Relaxed structures: Pm-3m SmRh(110) on P3121 GeO2(10-11)

4 cells of SmRh(110) on 2 of GeO2(10-11), with [1-10] along [1-210]; the film is strained by +2.1% and +0.5% in the plane and −1.1% along its normal. The learned potential PET-MAD placed the film on the substrate, for up to three pairs of terminations. DFT then relaxed up to 6 Å on each side of the interface, with the rest of the substrate held and the rest of the film rigid, and the same atoms of each slab alone.

The interface (36 Ge, 72 O, 20 Rh and 20 Sm atoms), relaxed in r2SCAN+rVV10:
148
Lattice="4.9275 0 0 0 14.1621 0 0 0 44.8" pbc="T T F"
O 1.524 1.927 7.084
O 3.988 9.008 7.084
O 4.482 4.033 7.793
O 2.019 11.114 7.793
Ge 0.605 2.662 8.235
Ge 3.069 9.743 8.235
O 2.32 5.785 8.38
O 4.783 12.866 8.38
Ge 3.925 5.257 8.831
Ge 1.462 12.338 8.831
O 4.749 6.808 8.929
O 2.285 13.889 8.929
O 4.391 1.62 9.24
Ge 1.492 7.062 9.183
O 1.927 8.701 9.24
Ge 3.956 14.143 9.183
O 1.402 3.348 9.72
O 3.866 10.428 9.72
O 3.895 4.797 10.541
O 1.431 11.878 10.541
O 1.803 6.716 11.137
O 4.267 13.797 11.137
Ge 1.156 2.746 11.313
Ge 3.62 9.827 11.313
O 2.004 1.218 11.613
O 4.468 8.299 11.613
Ge 2.807 5.279 11.775
Ge 0.343 12.361 11.775
O 4.503 2.464 12
O 2.039 9.545 12
Ge 3.618 1 12.202
Ge 1.154 8.081 12.202
O 1.726 4.053 12.345
O 4.19 11.134 12.345
O 3.76 5.784 13.132
O 1.296 12.865 13.132
O 3.76 0.464 13.843
O 1.296 7.545 13.843
O 1.726 2.195 14.63
O 4.19 9.276 14.63
Ge 3.564 5.299 14.805
Ge 1.1 12.38 14.805
O 4.369 3.769 15.095
O 1.905 10.85 15.095
Ge 2.727 0.869 15.191
Ge 0.264 7.95 15.191
O 1.905 5.05 15.286
O 4.369 12.131 15.286
Ge 1.1 3.521 15.576
Ge 3.564 10.602 15.576
O 4.19 6.625 15.751
O 1.726 13.706 15.751
O 3.76 1.275 16.538
O 1.296 8.356 16.538
O 1.296 3.035 17.249
O 3.76 10.116 17.249
O 4.19 4.766 18.036
O 1.726 11.847 18.036
Ge 3.564 0.789 18.211
Ge 1.1 7.871 18.211
O 1.905 6.341 18.5
O 4.369 13.422 18.5
Ge 0.264 3.441 18.596
Ge 2.727 10.522 18.596
O 1.905 0.541 18.692
O 4.369 7.622 18.692
Ge 3.564 6.092 18.981
Ge 1.1 13.173 18.981
O 4.19 2.115 19.156
O 1.726 9.196 19.156
O 1.296 3.846 19.943
O 3.76 10.927 19.943
O 3.76 5.607 20.654
O 1.296 12.688 20.654
O 1.637 7.351 21.455
Ge 1.122 3.349 21.612
Ge 3.567 10.445 21.621
O 4.29 0.256 21.7
Ge 2.669 6.033 21.946
O 4.363 8.921 21.93
O 1.928 1.845 22.038
O 4.376 3.119 22.007
Ge 0.376 13.041 22.09
O 1.926 10.176 22.163
Ge 3.603 1.635 22.5
Ge 1.074 8.669 22.465
O 1.761 4.666 22.558
O 4.271 11.721 22.562
O 3.611 6.526 23.313
O 1.666 13.28 23.265
O 1.187 8.181 24.145
O 3.829 1.481 24.226
Ge 3.436 5.862 24.909
O 4.458 4.448 24.994
Ge 1.439 12.941 24.966
O 4.646 12.77 25.124
O 4.276 10.017 25.275
Ge 2.863 1.673 25.649
Ge 0.208 8.542 25.564
O 1.904 5.771 25.765
O 1.838 0.242 25.87
O 4.017 7.207 25.922
O 2.281 11.721 25.926
O 1.867 3.077 25.957
Ge 4.154 11.517 26.311
Ge 0.686 4.47 26.381
O 1.168 8.571 27.031
O 3.712 1.512 27.183
Sm 2.5 6.825 27.975
Sm 2.107 10.322 28.246
Sm 2.438 13.862 28.205
Sm 2.606 3.201 28.408
Rh 0.014 4.883 28.604
Rh 4.638 11.917 28.589
Rh 4.46 8.616 28.735
Rh 0.378 1.46 28.759
Rh 2.462 1.443 30.831
Rh 2.5 5.064 30.776
Sm 4.919 6.81 30.767
Rh 2.357 8.568 30.773
Rh 2.327 12.092 30.777
Sm 4.87 13.864 30.822
Sm 0.027 3.235 30.888
Sm 4.788 10.312 30.874
Rh 4.886 1.476 33.213
Sm 2.423 3.247 33.213
Rh 4.886 5.017 33.213
Sm 2.423 6.787 33.213
Rh 4.886 8.557 33.213
Sm 2.423 10.328 33.213
Rh 4.886 12.098 33.213
Sm 2.423 13.868 33.213
Sm 4.888 3.246 35.525
Sm 4.888 6.787 35.525
Sm 4.888 10.327 35.525
Sm 4.888 13.868 35.525
Rh 2.42 1.474 35.612
Rh 2.42 5.015 35.612
Rh 2.42 8.555 35.612
Rh 2.42 12.096 35.612
Rh 4.885 1.474 37.65
Rh 4.885 5.015 37.65
Rh 4.885 8.555 37.65
Rh 4.885 12.096 37.65
Sm 2.425 3.245 37.893
Sm 2.425 6.786 37.893
Sm 2.425 10.326 37.893
Sm 2.425 13.867 37.893

The strained slab of Pm-3m SmRh(110) alone (20 Rh and 20 Sm atoms), relaxed in r2SCAN+rVV10:
40
Lattice="4.9275 0 0 0 14.1621 0 0 0 22.4" pbc="T T F"
Sm 2.393 3.244 6.32
Sm 2.393 6.784 6.32
Sm 2.393 10.325 6.32
Sm 2.393 13.865 6.32
Rh 4.858 1.473 6.682
Rh 4.858 5.014 6.682
Rh 4.858 8.554 6.682
Rh 4.858 12.095 6.682
Rh 2.393 1.473 8.717
Rh 2.393 5.014 8.717
Rh 2.393 8.554 8.717
Rh 2.393 12.095 8.717
Sm 4.857 3.244 8.81
Sm 4.857 6.784 8.81
Sm 4.857 10.325 8.81
Sm 4.857 13.865 8.81
Rh 4.856 1.474 11.2
Sm 2.393 3.244 11.2
Rh 4.856 5.014 11.2
Sm 2.393 6.784 11.2
Rh 4.856 8.555 11.2
Sm 2.393 10.325 11.2
Rh 4.856 12.095 11.2
Sm 2.393 13.865 11.2
Sm 4.858 3.243 13.512
Sm 4.858 6.784 13.512
Sm 4.858 10.324 13.512
Sm 4.858 13.865 13.512
Rh 2.39 1.471 13.599
Rh 2.39 5.012 13.599
Rh 2.39 8.552 13.599
Rh 2.39 12.093 13.599
Rh 4.855 1.472 15.637
Rh 4.855 5.012 15.637
Rh 4.855 8.553 15.637
Rh 4.855 12.093 15.637
Sm 2.394 3.243 15.88
Sm 2.394 6.783 15.88
Sm 2.394 10.324 15.88
Sm 2.394 13.864 15.88
